Relaxed structures from a DFT study of B on Si's site at the coherent twin boundary on (111) in Si (Fd-3m)

They can include metastable forms, forms that only their symmetry keeps from distorting, and reference structures, such as a clean host or a free molecule. Many lattices were held, and may come from another functional. Learned potentials proposed many of the starting structures, and made any amorphous part.

A periodic cell with the fault and a point defect at one site (1 B and 287 Si atoms), relaxed in r2SCAN:
288
Lattice="11.54 -6.6626 0 0 13.3252 0 0 0 37.7229" pbc="T T T"
Si 5.769 -3.33 0
Si 9.618 -3.332 0
Si 0.002 0.001 0
Si 3.846 0.02 0.035
Si 7.691 0.001 0
Si 1.941 3.321 0.036
Si 5.753 3.321 0.035
Si 9.615 3.33 0
Si 0.001 6.661 0
Si 3.847 6.659 0
Si 7.692 6.661 0
Si 1.924 9.995 0
Si 5.769 -3.328 2.353
Si 9.62 -3.333 2.353
Si 0.008 0.005 2.354
Si 7.685 0.004 2.354
Si 3.847 0.056 2.4
Si 1.973 3.302 2.401
Si 5.722 3.303 2.4
Si 9.613 3.33 2.353
Si 0.003 6.659 2.353
Si 3.847 6.653 2.354
Si 7.691 6.66 2.353
Si 1.924 9.997 2.353
Si 7.693 -4.442 3.133
Si 1.935 -1.106 3.138
Si 5.758 -1.106 3.138
Si 9.612 -1.108 3.131
Si 0.01 2.229 3.138
Si 7.683 2.228 3.138
Si 1.921 5.539 3.138
Si 5.772 5.539 3.138
Si 9.622 5.555 3.131
Si 0 8.883 3.133
Si 3.846 8.877 3.131
Si 3.847 2.22 3.4
Si 7.693 -4.442 5.485
Si 9.613 -1.109 5.484
Si 1.95 -1.041 5.489
Si 5.744 -1.042 5.489
Si 0.073 2.209 5.489
B 3.847 2.221 5.479
Si 7.622 2.209 5.489
Si 1.969 5.494 5.489
Si 5.724 5.494 5.489
Si 9.62 5.554 5.484
Si 0 8.884 5.485
Si 3.847 8.88 5.484
Si 3.847 -2.215 6.25
Si 2.143 1.238 6.172
Si 5.551 1.237 6.172
Si 3.847 4.188 6.173
Si 0.005 4.438 6.25
Si 7.688 4.438 6.25
Si 9.651 -5.541 6.255
Si 7.666 -2.198 6.255
Si 9.583 1.121 6.255
Si 1.931 7.737 6.255
Si 5.762 7.737 6.255
Si 0.027 11.128 6.255
Si 1.951 1.126 8.54
Si 5.743 1.126 8.54
Si 3.847 4.409 8.541
Si 9.622 -5.552 8.604
Si 3.847 -2.212 8.602
Si 7.69 -2.217 8.604
Si 9.611 1.111 8.604
Si 0.007 4.437 8.602
Si 7.686 4.437 8.602
Si 1.926 7.768 8.604
Si 5.768 7.768 8.604
Si 0.004 11.109 8.604
Si 9.618 -3.328 9.391
Si 0.027 0.015 9.363
Si 3.847 0.013 9.39
Si 7.667 0.015 9.363
Si 11.537 -0.003 9.391
Si 1.934 3.324 9.391
Si 5.759 3.325 9.391
Si 9.616 3.335 9.391
Si 3.847 6.631 9.364
Si 7.696 6.659 9.391
Si 1.928 9.993 9.391
Si 5.766 9.993 9.391
Si 0.011 0.006 11.744
Si 7.683 0.006 11.744
Si 3.847 6.649 11.745
Si 9.616 -3.329 11.764
Si 3.847 0.001 11.762
Si 11.538 -0.001 11.763
Si 1.925 3.33 11.762
Si 5.768 3.33 11.762
Si 9.618 3.333 11.763
Si 7.696 6.662 11.763
Si 1.925 9.992 11.763
Si 5.769 9.992 11.763
Si 9.623 -5.554 12.548
Si 7.691 -2.215 12.548
Si 9.61 1.109 12.548
Si 1.927 7.768 12.548
Si 5.766 7.768 12.548
Si 0.002 11.11 12.548
Si 3.847 -2.22 12.555
Si 1.926 1.111 12.557
Si 5.767 1.111 12.557
Si 0.001 4.441 12.555
Si 3.847 4.438 12.557
Si 7.692 4.441 12.555
Si 9.619 -5.553 14.904
Si 3.846 -2.221 14.909
Si 7.693 -2.219 14.904
Si 1.923 1.11 14.91
Si 5.77 1.11 14.91
Si 9.614 1.109 14.904
Si 0 4.441 14.909
Si 3.847 4.441 14.91
Si 7.693 4.441 14.909
Si 1.925 7.771 14.904
Si 5.768 7.771 14.904
Si 0 11.107 14.904
Si 7.693 -4.442 15.688
Si 1.923 -1.111 15.697
Si 5.77 -1.111 15.697
Si 9.616 -1.111 15.695
Si 0 2.22 15.697
Si 3.847 2.22 15.697
Si 7.693 2.22 15.697
Si 1.923 5.552 15.697
Si 5.77 5.552 15.697
Si 9.617 5.552 15.695
Si 0 8.883 15.688
Si 3.846 8.882 15.695
Si 7.693 -4.442 18.047
Si 0 8.883 18.047
Si 1.923 -1.111 18.053
Si 5.77 -1.111 18.053
Si 9.616 -1.111 18.052
Si -0.001 2.22 18.053
Si 3.846 2.22 18.053
Si 7.693 2.22 18.053
Si 1.923 5.552 18.053
Si 5.77 5.552 18.053
Si 9.617 5.552 18.051
Si 3.846 8.882 18.051
Si 5.77 -3.333 18.839
Si 9.616 -3.332 18.839
Si 0 0 18.84
Si 3.846 -0.001 18.84
Si 7.693 0 18.841
Si 1.923 3.331 18.84
Si 5.77 3.331 18.84
Si 9.617 3.331 18.839
Si -0.001 6.663 18.839
Si 3.846 6.662 18.84
Si 7.693 6.663 18.839
Si 1.923 9.993 18.839
Si 5.77 -3.332 21.196
Si 9.616 -3.332 21.196
Si 0 0 21.197
Si 3.846 -0.001 21.197
Si 7.693 0 21.197
Si 1.923 3.331 21.197
Si 5.77 3.331 21.197
Si 9.617 3.331 21.196
Si -0.001 6.663 21.196
Si 3.846 6.662 21.197
Si 7.693 6.663 21.196
Si 1.923 9.993 21.196
Si 9.616 -5.552 21.985
Si 3.846 -2.222 21.984
Si 7.693 -2.221 21.985
Si 1.923 1.11 21.985
Si 5.77 1.11 21.985
Si 9.616 1.11 21.985
Si -0.001 4.442 21.984
Si 3.846 4.441 21.985
Si 7.693 4.442 21.984
Si 1.923 7.773 21.984
Si 5.77 7.773 21.984
Si 0 11.104 21.985
Si 9.616 -5.552 24.341
Si 3.846 -2.221 24.341
Si 7.693 -2.221 24.341
Si 1.923 1.11 24.341
Si 5.77 1.11 24.341
Si 9.616 1.11 24.341
Si 0 4.441 24.341
Si 3.846 4.441 24.341
Si 7.693 4.441 24.341
Si 1.923 7.773 24.341
Si 5.77 7.773 24.341
Si 0 11.104 24.341
Si 7.693 -4.442 25.129
Si 1.923 -1.111 25.129
Si 5.77 -1.111 25.129
Si 9.616 -1.111 25.129
Si 0 2.22 25.129
Si 3.846 2.221 25.129
Si 7.693 2.22 25.129
Si 1.923 5.552 25.129
Si 5.77 5.552 25.129
Si 9.616 5.552 25.129
Si 0 8.883 25.129
Si 3.846 8.883 25.129
Si 7.693 -4.442 27.484
Si 1.923 -1.111 27.484
Si 5.77 -1.111 27.484
Si 9.616 -1.111 27.483
Si 0 2.22 27.483
Si 3.846 2.221 27.483
Si 7.693 2.22 27.484
Si 1.923 5.552 27.483
Si 5.769 5.552 27.484
Si 9.616 5.552 27.483
Si 0 8.883 27.484
Si 3.846 8.883 27.483
Si 5.769 -3.331 28.275
Si 9.617 -3.332 28.275
Si -0.001 -0.001 28.277
Si 3.846 0 28.275
Si 7.694 -0.001 28.277
Si 1.923 3.331 28.274
Si 5.77 3.331 28.274
Si 9.616 3.331 28.275
Si 0 6.662 28.275
Si 3.846 6.663 28.277
Si 7.693 6.662 28.275
Si 1.923 9.994 28.275
Si 5.77 -3.331 30.65
Si 9.617 -3.332 30.65
Si 3.846 0 30.649
Si 1.923 3.331 30.649
Si 5.77 3.331 30.649
Si 9.616 3.331 30.65
Si 0 6.662 30.65
Si 7.693 6.662 30.65
Si 1.923 9.994 30.65
Si 7.694 -0.001 30.653
Si 3.846 6.664 30.653
Si 11.538 6.662 30.653
Si 7.693 -4.442 31.44
Si 1.923 -1.11 31.442
Si 5.769 -1.11 31.442
Si 9.619 -1.112 31.445
Si 0 2.221 31.442
Si 3.846 2.221 31.44
Si 7.693 2.221 31.442
Si 1.923 5.551 31.442
Si 5.77 5.551 31.442
Si 9.614 5.55 31.445
Si 0 8.883 31.44
Si 3.846 8.886 31.445
Si 7.693 -4.442 33.794
Si 1.924 -1.109 33.797
Si 5.769 -1.109 33.797
Si 9.621 -1.113 33.801
Si 0.001 2.22 33.797
Si 3.846 2.221 33.794
Si 7.691 2.22 33.797
Si 9.612 5.549 33.801
Si 1.924 5.551 33.796
Si 5.769 5.55 33.797
Si 0 8.883 33.794
Si 3.846 8.889 33.801
Si 9.616 -5.553 34.581
Si 3.846 -2.214 34.594
Si 7.693 -2.221 34.581
Si 1.925 1.111 34.585
Si 5.768 1.111 34.585
Si 9.616 1.11 34.582
Si 0.006 4.438 34.594
Si 3.846 4.44 34.585
Si 7.687 4.438 34.594
Si 1.923 7.773 34.581
Si 5.77 7.773 34.581
Si -0.001 11.104 34.582
Si 9.617 -5.554 36.936
Si 7.694 -2.22 36.936
Si 1.928 1.113 36.941
Si 5.765 1.113 36.941
Si 9.616 1.109 36.936
Si 3.847 4.436 36.941
Si 1.925 7.773 36.936
Si 5.769 7.773 36.936
Si -0.001 11.105 36.936
Si 3.846 -2.205 36.955
Si 0.015 4.433 36.955
Si 7.679 4.433 36.955

A periodic cell with the fault and a point defect at one site (1 B and 287 Si atoms), relaxed in r2SCAN:
288
Lattice="11.54 -6.6626 0 0 13.3252 0 0 0 37.7229" pbc="T T T"
Si 5.768 -3.327 -0.002
Si 9.622 -3.331 -0.002
Si 0.007 0.004 -0.002
Si 7.686 0.004 -0.001
Si 9.611 3.331 -0.002
Si 0.003 6.659 -0.002
Si 3.847 6.654 -0.002
Si 7.691 6.658 -0.002
Si 1.926 9.999 -0.002
Si 3.847 0.032 0.062
Si 1.951 3.315 0.062
Si 5.742 3.315 0.063
Si 5.763 -3.297 2.35
Si 9.651 -3.342 2.35
Si 0.026 6.639 2.35
Si 7.667 6.639 2.35
Si 1.931 10.029 2.35
Si 0.006 0.004 2.353
Si 7.687 0.003 2.354
Si 3.846 0.254 2.432
Si 2.144 3.205 2.432
Si 5.55 3.205 2.432
Si 9.582 3.321 2.35
Si 3.847 6.656 2.353
Si 7.694 -4.442 3.12
Si 1.969 -1.053 3.114
Si 5.723 -1.053 3.114
Si 9.619 -1.112 3.121
Si 0.073 2.233 3.114
B 3.846 2.221 3.126
Si 7.62 2.232 3.115
Si 1.95 5.484 3.115
Si 5.744 5.484 3.115
Si 9.614 5.551 3.12
Si 0 8.884 3.12
Si 3.847 8.887 3.121
Si 3.847 2.221 5.205
Si 7.693 -4.442 5.472
Si 1.922 -1.097 5.465
Si 5.772 -1.098 5.465
Si 9.62 -1.113 5.474
Si 0.01 2.213 5.465
Si 7.683 2.213 5.466
Si 1.935 5.547 5.466
Si 5.758 5.547 5.466
Si 9.613 5.55 5.473
Si 0 8.884 5.472
Si 3.846 8.888 5.474
Si 3.847 -2.212 6.249
Si 1.972 1.139 6.204
Si 5.721 1.138 6.204
Si 0.007 4.437 6.249
Si 3.846 4.386 6.204
Si 7.686 4.437 6.249
Si 9.62 -5.551 6.251
Si 7.69 -2.218 6.251
Si 9.613 1.112 6.251
Si 1.924 7.769 6.251
Si 5.769 7.769 6.251
Si 0.003 11.107 6.251
Si 9.618 -5.552 8.602
Si 3.847 -2.218 8.601
Si 7.692 -2.22 8.602
Si 1.941 1.121 8.567
Si 5.753 1.121 8.567
Si 9.615 1.111 8.602
Si 0.002 4.44 8.601
Si 3.846 4.422 8.567
Si 7.691 4.44 8.601
Si 1.923 7.771 8.602
Si 5.769 7.771 8.602
Si 0.002 11.106 8.602
Si 9.617 -3.33 9.393
Si 0.015 0.009 9.375
Si 3.847 0.005 9.388
Si 7.679 0.008 9.375
Si 11.538 -0.002 9.393
Si 1.927 3.329 9.389
Si 5.765 3.329 9.388
Si 9.616 3.333 9.393
Si 3.846 6.646 9.375
Si 7.694 6.661 9.393
Si 1.925 9.994 9.393
Si 5.768 9.993 9.393
Si 5.769 -3.332 11.766
Si 9.616 -3.331 11.766
Si 0.005 0.003 11.753
Si 3.846 0.002 11.762
Si 7.687 0.003 11.754
Si 1.925 3.33 11.762
Si 5.768 3.33 11.762
Si 9.616 3.332 11.766
Si -0.001 6.662 11.766
Si 3.846 6.656 11.754
Si 7.694 6.662 11.766
Si 1.924 9.993 11.766
Si 9.62 -5.553 12.553
Si 3.846 -2.219 12.556
Si 7.692 -2.218 12.553
Si 1.924 1.111 12.556
Si 5.769 1.111 12.556
Si 9.613 1.109 12.553
Si 0.001 4.441 12.556
Si 3.846 4.44 12.557
Si 7.691 4.441 12.556
Si 1.926 7.771 12.553
Si 5.767 7.771 12.553
Si 0.001 11.107 12.553
Si 9.618 -5.553 14.908
Si 3.846 -2.22 14.91
Si 7.693 -2.219 14.908
Si 1.923 1.11 14.91
Si 5.77 1.11 14.91
Si 9.615 1.109 14.908
Si 0 4.441 14.91
Si 3.846 4.441 14.911
Si 7.692 4.441 14.91
Si 1.925 7.772 14.908
Si 5.768 7.772 14.908
Si 0 11.106 14.908
Si 7.693 -4.442 15.693
Si 1.923 -1.11 15.698
Si 5.77 -1.11 15.698
Si 9.617 -1.111 15.698
Si 0 2.22 15.698
Si 3.846 2.221 15.698
Si 7.693 2.22 15.698
Si 1.923 5.552 15.698
Si 5.769 5.552 15.698
Si 9.616 5.552 15.697
Si 0 8.883 15.693
Si 3.846 8.884 15.697
Si 7.693 -4.442 18.051
Si 1.923 -1.111 18.054
Si 5.77 -1.111 18.055
Si 9.616 -1.111 18.054
Si 0 2.221 18.055
Si 3.846 2.221 18.055
Si 7.693 2.22 18.055
Si 1.923 5.552 18.055
Si 5.77 5.552 18.055
Si 9.617 5.552 18.054
Si 0 8.883 18.051
Si 3.846 8.883 18.054
Si 5.77 -3.332 18.841
Si 9.616 -3.332 18.841
Si 0 0 18.842
Si 3.846 0 18.842
Si 7.693 0 18.842
Si 1.923 3.331 18.842
Si 5.77 3.331 18.843
Si 9.617 3.331 18.841
Si 0 6.663 18.842
Si 3.846 6.662 18.842
Si 7.693 6.663 18.841
Si 1.923 9.993 18.841
Si 5.77 -3.332 21.199
Si 9.616 -3.332 21.198
Si 0 0 21.199
Si 3.847 0 21.199
Si 7.693 0 21.199
Si 1.923 3.331 21.199
Si 5.77 3.331 21.199
Si 9.617 3.331 21.198
Si 0 6.663 21.199
Si 3.847 6.662 21.199
Si 7.693 6.663 21.198
Si 1.923 9.993 21.198
Si 9.617 -5.552 21.987
Si 3.847 -2.221 21.987
Si 7.693 -2.221 21.987
Si 1.923 1.11 21.987
Si 5.77 1.11 21.987
Si 9.617 1.11 21.987
Si 0 4.441 21.987
Si 3.847 4.442 21.987
Si 7.693 4.442 21.987
Si 1.923 7.773 21.987
Si 5.77 7.773 21.987
Si 0 11.104 21.987
Si 9.617 -5.552 24.343
Si 3.847 -2.221 24.344
Si 7.693 -2.221 24.343
Si 1.923 1.11 24.344
Si 5.77 1.11 24.344
Si 9.617 1.11 24.343
Si 0 4.441 24.344
Si 3.847 4.442 24.344
Si 7.693 4.441 24.344
Si 1.923 7.773 24.343
Si 5.77 7.773 24.343
Si 0 11.104 24.343
Si 7.693 -4.442 25.131
Si 1.923 -1.111 25.132
Si 5.77 -1.111 25.132
Si 9.617 -1.111 25.131
Si 0 2.22 25.132
Si 3.847 2.221 25.131
Si 7.693 2.22 25.132
Si 1.924 5.552 25.132
Si 5.77 5.552 25.132
Si 9.617 5.552 25.131
Si 0 8.883 25.131
Si 3.847 8.883 25.131
Si 7.693 -4.442 27.486
Si 1.923 -1.111 27.486
Si 5.771 -1.111 27.486
Si 9.616 -1.111 27.486
Si 0 2.22 27.486
Si 3.847 2.221 27.486
Si 7.694 2.22 27.487
Si 1.924 5.552 27.487
Si 5.77 5.552 27.487
Si 9.617 5.552 27.486
Si 0 8.883 27.486
Si 3.847 8.883 27.486
Si 5.77 -3.332 28.277
Si 9.617 -3.331 28.277
Si 3.847 -0.001 28.277
Si 7.694 -0.001 28.281
Si 1.923 3.331 28.277
Si 5.77 3.331 28.277
Si 9.617 3.331 28.278
Si 0 6.662 28.277
Si 3.847 6.663 28.281
Si 7.694 6.662 28.278
Si 1.924 9.993 28.278
Si -0.001 13.324 28.281
Si 5.77 -3.331 30.652
Si 9.617 -3.332 30.652
Si 3.847 0 30.651
Si 7.695 -0.002 30.657
Si 1.923 3.331 30.651
Si 5.77 3.331 30.651
Si 9.616 3.331 30.652
Si 0 6.662 30.652
Si 3.847 6.664 30.657
Si 7.693 6.662 30.652
Si 11.538 6.661 30.657
Si 1.924 9.994 30.652
Si 7.693 -4.442 31.443
Si 1.924 -1.111 31.445
Si 5.77 -1.111 31.445
Si 0 2.221 31.445
Si 3.847 2.22 31.442
Si 7.693 2.221 31.445
Si 1.923 5.551 31.445
Si 5.771 5.551 31.445
Si 0 8.883 31.443
Si 9.621 -1.113 31.45
Si 9.613 5.55 31.45
Si 3.847 8.887 31.45
Si 7.694 -4.442 33.797
Si 1.924 -1.109 33.799
Si 5.77 -1.109 33.799
Si 9.626 -1.115 33.807
Si 0.002 2.22 33.799
Si 3.847 2.22 33.794
Si 7.691 2.22 33.799
Si 9.608 5.547 33.807
Si 1.925 5.551 33.799
Si 5.768 5.551 33.799
Si 0 8.883 33.797
Si 3.847 8.893 33.807
Si 3.847 -2.208 34.603
Si 7.695 -2.221 34.584
Si 1.925 1.111 34.586
Si 5.768 1.111 34.586
Si 9.617 1.109 34.584
Si 0.011 4.435 34.603
Si 3.846 4.44 34.586
Si 7.682 4.435 34.604
Si 11.538 4.442 34.584
Si 1.924 7.774 34.584
Si 5.769 7.774 34.584
Si 9.616 7.772 34.584
Si 7.696 -2.219 36.938
Si 1.935 1.117 36.94
Si 5.758 1.117 36.94
Si 9.616 1.108 36.939
Si 3.847 4.429 36.94
Si 11.538 4.444 36.938
Si 1.926 7.774 36.938
Si 5.767 7.774 36.938
Si 9.618 7.77 36.938
Si 3.847 -2.191 36.967
Si 0.027 4.427 36.966
Si 7.666 4.426 36.967

A periodic cell with the fault and a point defect at one site (1 B and 287 Si atoms), relaxed in r2SCAN:
288
Lattice="11.54 -6.6626 0 0 13.3252 0 0 0 37.7229" pbc="T T T"
Si 0 0.001 2.064
Si 5.774 -3.334 2.334
Si 9.628 -3.336 2.326
Si 3.837 -0.008 2.325
Si 7.693 0.001 2.332
Si 1.911 3.326 2.326
Si 5.766 3.329 2.334
Si 9.615 3.345 2.326
Si 0 6.668 2.334
Si 3.846 6.663 2.332
Si 7.703 6.655 2.326
Si 1.925 10.007 2.326
Si 7.701 -4.446 3.11
Si 1.875 -1.082 3.063
Si 5.766 -1.109 3.112
Si 9.618 -1.114 3.112
Si 0 2.165 3.063
Si 3.839 2.216 3.11
Si 7.696 2.224 3.112
Si 1.922 5.548 3.111
Si 5.773 5.554 3.112
Si 9.665 5.581 3.063
Si 0 8.893 3.11
Si 3.844 8.886 3.112
Si 1.906 -1.1 5.428
Si 0 2.201 5.428
Si 9.634 5.563 5.428
Si 7.696 -4.443 5.464
Si 5.768 -1.11 5.464
Si 9.617 -1.112 5.464
Si 3.844 2.219 5.464
Si 7.695 2.223 5.465
Si 1.923 5.55 5.464
Si 5.771 5.553 5.464
Si 0 8.887 5.464
Si 3.845 8.885 5.465
Si 9.621 -5.554 6.245
Si 3.832 -2.212 6.232
Si 1.919 1.108 6.245
Si 0 4.425 6.232
Si 7.708 4.451 6.232
Si 0 11.11 6.245
Si 7.692 -2.222 6.251
Si 5.77 1.112 6.251
Si 9.618 1.11 6.251
Si 3.848 4.441 6.251
Si 1.922 7.773 6.251
Si 5.77 7.775 6.251
Si 9.618 -5.553 8.599
Si 3.84 -2.217 8.591
Si 7.693 -2.221 8.603
Si 1.922 1.11 8.599
Si 5.77 1.111 8.604
Si 9.617 1.111 8.603
Si 0 4.435 8.591
Si 3.847 4.442 8.603
Si 7.7 4.446 8.591
Si 1.923 7.773 8.603
Si 5.77 7.774 8.604
Si 0 11.106 8.599
Si 5.765 -3.328 9.389
Si 9.617 -3.333 9.392
Si 0 0 9.395
Si 3.845 0.001 9.393
Si 7.693 0 9.395
Si 1.923 3.33 9.393
Si 5.775 3.334 9.389
Si 9.618 3.333 9.393
Si 0 6.657 9.389
Si 3.847 6.663 9.395
Si 7.695 6.663 9.392
Si 1.922 9.995 9.393
Si 5.768 -3.33 11.765
Si 9.617 -3.332 11.767
Si 0 0 11.769
Si 3.846 0 11.767
Si 7.693 0 11.769
Si 1.923 3.331 11.767
Si 5.772 3.333 11.765
Si 9.617 3.332 11.767
Si 0 6.66 11.765
Si 3.847 6.663 11.769
Si 7.694 6.662 11.767
Si 1.923 9.995 11.767
Si 9.617 -5.552 12.56
Si 3.846 -2.22 12.56
Si 7.693 -2.221 12.558
Si 1.923 1.111 12.56
Si 5.77 1.111 12.559
Si 9.618 1.11 12.559
Si 0 4.441 12.56
Si 3.847 4.441 12.558
Si 7.694 4.442 12.56
Si 1.923 7.773 12.559
Si 5.77 7.774 12.559
Si 0 11.104 12.56
Si 9.617 -5.552 14.915
Si 3.847 -2.221 14.915
Si 7.693 -2.221 14.913
Si 1.924 1.111 14.915
Si 5.77 1.111 14.914
Si 9.617 1.11 14.914
Si 0 4.442 14.915
Si 3.847 4.441 14.913
Si 7.694 4.442 14.915
Si 1.923 7.773 14.914
Si 5.77 7.774 14.914
Si 0 11.104 14.915
Si 7.693 -4.442 15.702
Si 1.923 -1.11 15.702
Si 5.77 -1.11 15.702
Si 9.617 -1.11 15.702
Si 0 2.221 15.702
Si 3.847 2.221 15.702
Si 7.694 2.221 15.702
Si 1.924 5.552 15.702
Si 5.77 5.553 15.702
Si 9.617 5.552 15.702
Si 0 8.884 15.702
Si 3.847 8.883 15.702
Si 7.694 -4.442 18.059
Si 1.924 -1.11 18.059
Si 5.77 -1.11 18.059
Si 9.617 -1.11 18.059
Si 0 2.221 18.059
Si 3.847 2.221 18.059
Si 7.694 2.221 18.058
Si 1.924 5.552 18.059
Si 5.77 5.552 18.058
Si 9.617 5.552 18.059
Si 0 8.884 18.059
Si 3.847 8.884 18.059
Si 5.77 -3.331 18.847
Si 9.617 -3.331 18.847
Si 0 0 18.847
Si 3.847 0 18.847
Si 7.694 0 18.847
Si 1.924 3.332 18.847
Si 5.77 3.331 18.847
Si 9.617 3.331 18.847
Si 0 6.663 18.847
Si 3.847 6.663 18.847
Si 7.694 6.663 18.847
Si 1.924 9.994 18.847
Si 5.771 -3.331 21.204
Si 9.617 -3.331 21.204
Si 0 0 21.203
Si 3.847 0 21.204
Si 7.694 0 21.204
Si 1.924 3.332 21.204
Si 5.77 3.331 21.204
Si 9.617 3.331 21.204
Si 0 6.663 21.204
Si 3.847 6.663 21.204
Si 7.694 6.663 21.204
Si 1.924 9.994 21.204
Si 9.617 -5.552 21.991
Si 3.847 -2.221 21.991
Si 7.694 -2.221 21.992
Si 1.924 1.111 21.992
Si 5.77 1.11 21.992
Si 9.617 1.111 21.992
Si 0 4.442 21.991
Si 3.847 4.442 21.992
Si 7.693 4.442 21.992
Si 1.924 7.773 21.992
Si 5.77 7.773 21.992
Si 0 11.104 21.992
Si 9.617 -5.552 24.348
Si 3.848 -2.221 24.348
Si 7.694 -2.22 24.349
Si 1.924 1.11 24.348
Si 5.771 1.11 24.349
Si 9.617 1.111 24.349
Si 0.001 4.442 24.348
Si 3.847 4.442 24.349
Si 7.694 4.442 24.348
Si 1.925 7.774 24.349
Si 5.77 7.772 24.349
Si 0.001 11.105 24.348
Si 7.694 -4.442 25.135
Si 1.924 -1.111 25.136
Si 5.771 -1.111 25.138
Si 9.618 -1.11 25.137
Si 0.001 2.222 25.136
Si 3.847 2.221 25.136
Si 7.693 2.222 25.138
Si 1.923 5.553 25.138
Si 5.771 5.551 25.138
Si 9.617 5.552 25.136
Si 0.001 8.884 25.135
Si 3.848 8.884 25.138
Si 7.694 -4.442 27.489
Si 1.924 -1.11 27.49
Si 5.771 -1.112 27.493
Si 9.619 -1.109 27.493
Si 0.001 2.222 27.49
Si 3.847 2.221 27.49
Si 7.693 2.222 27.493
Si 1.923 5.553 27.493
Si 5.771 5.551 27.493
Si 9.617 5.552 27.49
Si 0.001 8.885 27.489
Si 3.849 8.885 27.493
Si 5.774 -3.333 28.288
Si 9.617 -3.331 28.283
Si 0.001 0 28.28
Si 3.847 0.001 28.283
Si 7.694 0 28.282
Si 1.924 3.331 28.283
Si 5.767 3.33 28.288
Si 9.618 3.331 28.283
Si 0.001 6.667 28.288
Si 3.847 6.663 28.282
Si 7.694 6.663 28.283
Si 1.923 9.994 28.283
Si 5.779 -3.336 30.665
Si 9.619 -3.332 30.657
Si 0 0 30.652
Si 3.845 -0.001 30.657
Si 7.694 0 30.655
Si 1.922 3.33 30.657
Si 5.762 3.326 30.665
Si 9.617 3.334 30.657
Si 0.001 6.673 30.665
Si 3.847 6.663 30.655
Si 7.696 6.662 30.657
Si 1.924 9.997 30.657
Si 1.922 -1.109 31.449
Si 5.771 -1.111 31.447
Si 9.618 -1.109 31.446
Si 0 2.219 31.449
Si 7.692 2.222 31.447
Si 1.923 5.553 31.447
Si 5.77 5.551 31.447
Si 9.618 5.553 31.449
Si 3.849 8.884 31.447
Si 7.705 -4.448 31.466
Si 3.836 2.214 31.466
Si 0.001 8.897 31.466
Si 7.72 -4.456 33.827
Si 1.912 -1.103 33.8
Si 5.769 -1.113 33.799
Si 9.62 -1.109 33.799
Si 0 2.208 33.801
Si 3.82 2.205 33.828
Si 7.691 2.224 33.799
Si 5.771 5.55 33.799
Si 1.921 5.553 33.799
Si 9.628 5.559 33.801
Si 0 8.915 33.827
Si 3.849 8.886 33.799
Si 9.645 -5.568 34.646
Si 3.84 -2.216 34.582
Si 7.697 -2.225 34.581
Si 1.895 1.094 34.647
Si 5.765 1.111 34.582
Si 9.619 1.115 34.581
Si 0.001 4.434 34.581
Si 3.844 4.437 34.581
Si 7.701 4.446 34.582
Si 1.921 7.778 34.581
Si 5.776 7.773 34.581
Si 0 11.137 34.646
Si 3.841 -2.218 36.937
Si 7.72 -2.244 36.932
Si 5.736 1.1 36.933
Si 9.624 1.146 36.933
Si 0 4.436 36.936
Si 3.821 4.418 36.933
Si 7.699 4.446 36.937
Si 1.916 7.808 36.933
Si 5.804 7.763 36.933
Si 9.837 -5.678 37.015
Si 1.703 0.984 37.016
Si 0 11.358 37.015
Si 9.643 -3.399 37.697
Si 5.773 -3.332 37.703
B -0.001 0 37.709
Si 3.774 0.011 37.697
Si 7.693 0 37.703
Si 1.897 3.263 37.698
Si 5.768 3.33 37.703
Si 9.663 3.389 37.698
Si 0 6.666 37.703
Si 3.847 6.663 37.703
Si 7.766 6.675 37.697
Si 1.876 10.051 37.697
